Relaxed structures: Sr2Pd3AsP2

One point defect at a time was put into Sr2Pd3AsP2: Sr vacancy (next to 4 As, 2 P and 8 Pd); Pd vacancy (site 2 of 4). The perfect cell has 32 atoms. Its lattice was held, and the atoms relaxed.

Sr2Pd3AsP2 (Immm), relaxed in r2SCAN:
{"group": "Immm", "cell": {"a": 4.238, "b": 4.289, "c": 34.791}, "sites": [["As", "4j", 0, 0.5, 0.0423], ["P", "4i", 0, 0, 0.2876], ["P", "4i", 0, 0, 0.3526], ["Pd", "2a", 0, 0, 0], ["Pd", "2c", 0, 0, 0.5], ["Pd", "4j", 0, 0.5, 0.1145], ["Pd", "4j", 0, 0.5, 0.2489], ["Sr", "4i", 0, 0, 0.1792], ["Sr", "4j", 0, 0.5, 0.4254]]}

Sr2Pd3AsP2 (Immm), relaxed in PBEsol:
{"group": "Immm", "cell": {"a": 4.195, "b": 4.24, "c": 34.507}, "sites": [["As", "4j", 0, 0.5, 0.0424], ["P", "4i", 0, 0, 0.2873], ["P", "4i", 0, 0, 0.3529], ["Pd", "2a", 0, 0, 0], ["Pd", "2c", 0, 0, 0.5], ["Pd", "4j", 0, 0.5, 0.1144], ["Pd", "4j", 0, 0.5, 0.2489], ["Sr", "4i", 0, 0, 0.1791], ["Sr", "4j", 0, 0.5, 0.4253]]}

A neutral Sr vacancy (next to 4 As, 2 P and 8 Pd) in Sr2Pd3AsP2 (Immm), 32-atom cell, relaxed in r2SCAN:
31
Lattice="4.2382 4.2894 0 4.2382 -4.2894 0 2.1191 2.1447 -17.3953" pbc="T T T"
Pd 4.238 0.016 -17.361
Pd 4.238 4.274 -17.361
Pd 6.347 -2.145 -17.337
Pd 6.368 2.145 -17.337
As 6.357 0 -15.91
As 6.357 4.289 -15.911
Sr 4.238 2.145 -14.775
Pd 6.357 0 -13.422
Pd 6.357 4.289 -13.422
P 4.238 0.029 -12.286
P 4.238 4.26 -12.286
Sr 6.318 -2.145 -11.231
Sr 6.396 2.145 -11.231
P 4.238 0.026 -10.046
P 4.238 4.263 -10.046
Pd 6.357 0 -8.765
Pd 6.357 4.289 -8.767
Pd 4.238 -2.145 -8.68
Pd 4.238 2.145 -8.671
P 2.119 2.145 -7.402
P 6.357 2.144 -7.402
Sr 4.237 -0.003 -6.238
Sr 8.477 0.003 -6.238
P 2.119 2.145 -5.123
P 6.357 2.144 -5.123
Pd 4.238 -2.145 -3.97
Pd 4.238 2.145 -3.974
Sr 6.357 0 -2.563
Sr 2.119 0 -2.546
As 4.238 -2.145 -1.447
As 4.238 2.145 -1.447

A neutral Sr vacancy (next to 4 As, 2 P and 8 Pd) in Sr2Pd3AsP2 (Immm), 32-atom cell, relaxed in PBEsol:
31
Lattice="4.1952 4.2405 0 4.1952 -4.2405 0 2.0976 2.1202 -17.2534" pbc="T T T"
Pd 6.288 -2.12 -17.202
Pd 4.195 0.03 -17.224
Pd 6.298 2.12 -17.202
Pd 4.195 4.211 -17.224
As 6.293 0 -15.769
As 6.293 4.24 -15.77
Sr 4.195 2.12 -14.648
Pd 6.293 0 -13.31
Pd 6.293 4.24 -13.31
P 4.195 0.022 -12.199
P 4.195 4.219 -12.199
Sr 6.26 -2.12 -11.134
Sr 6.325 2.12 -11.134
P 4.195 0.021 -9.951
P 4.195 4.219 -9.951
Pd 6.293 0 -8.692
Pd 6.293 4.24 -8.693
Pd 4.195 -2.12 -8.609
Pd 4.195 2.12 -8.596
P 6.292 -2.12 -7.351
P 6.294 2.12 -7.351
Sr 4.194 -0.003 -6.185
Sr 8.391 0.003 -6.185
P 6.293 -2.118 -5.07
P 6.293 2.118 -5.07
Pd 4.195 -2.12 -3.938
Pd 4.195 2.12 -3.941
Sr 2.098 0 -2.538
Sr 6.293 0 -2.548
As 4.195 -2.12 -1.442
As 4.195 2.12 -1.443

A neutral Pd vacancy (site 2 of 4) in Sr2Pd3AsP2 (Immm), 32-atom cell, relaxed in r2SCAN:
{"group": "C2/m", "cell": {"a": 6.03, "b": 34.791, "c": 6.03, "beta": 90.69}, "sites": [["As", "8j", 0.2446, 0.4585, 0.2446], ["P", "4g", 0, 0.288, 0], ["P", "4g", 0, 0.3534, 0], ["P", "4h", 0, 0.1473, 0.5], ["P", "4h", 0, 0.2125, 0.5], ["Pd", "2a", 0, 0, 0], ["Pd", "2b", 0, 0.5, 0], ["Pd", "2d", 0, 0.5, 0.5], ["Pd", "8j", 0.2492, 0.114, 0.7492], ["Pd", "8j", 0.2495, 0.249, 0.75], ["Sr", "4g", 0, 0.1788, 0], ["Sr", "4h", 0, 0.3211, 0.5], ["Sr", "8j", 0.2469, 0.0737, 0.2532]]}

A neutral Pd vacancy (site 2 of 4) in Sr2Pd3AsP2 (Immm), 32-atom cell, relaxed in PBEsol:
{"group": "C2/m", "cell": {"a": 5.965, "b": 34.507, "c": 5.965, "beta": 90.62}, "sites": [["As", "8j", 0.2464, 0.4585, 0.2463], ["P", "4g", 0, 0.2877, 0], ["P", "4g", 0, 0.3538, 0], ["P", "4h", 0, 0.147, 0.5], ["P", "4h", 0, 0.2128, 0.5], ["Pd", "2a", 0, 0, 0], ["Pd", "2b", 0, 0.5, 0], ["Pd", "2d", 0, 0.5, 0.5], ["Pd", "8j", 0.2492, 0.1139, 0.7491], ["Pd", "8j", 0.2496, 0.2489, 0.75], ["Sr", "4g", 0, 0.1787, 0], ["Sr", "4h", 0, 0.3212, 0.5], ["Sr", "8j", 0.2478, 0.0739, 0.2522]]}
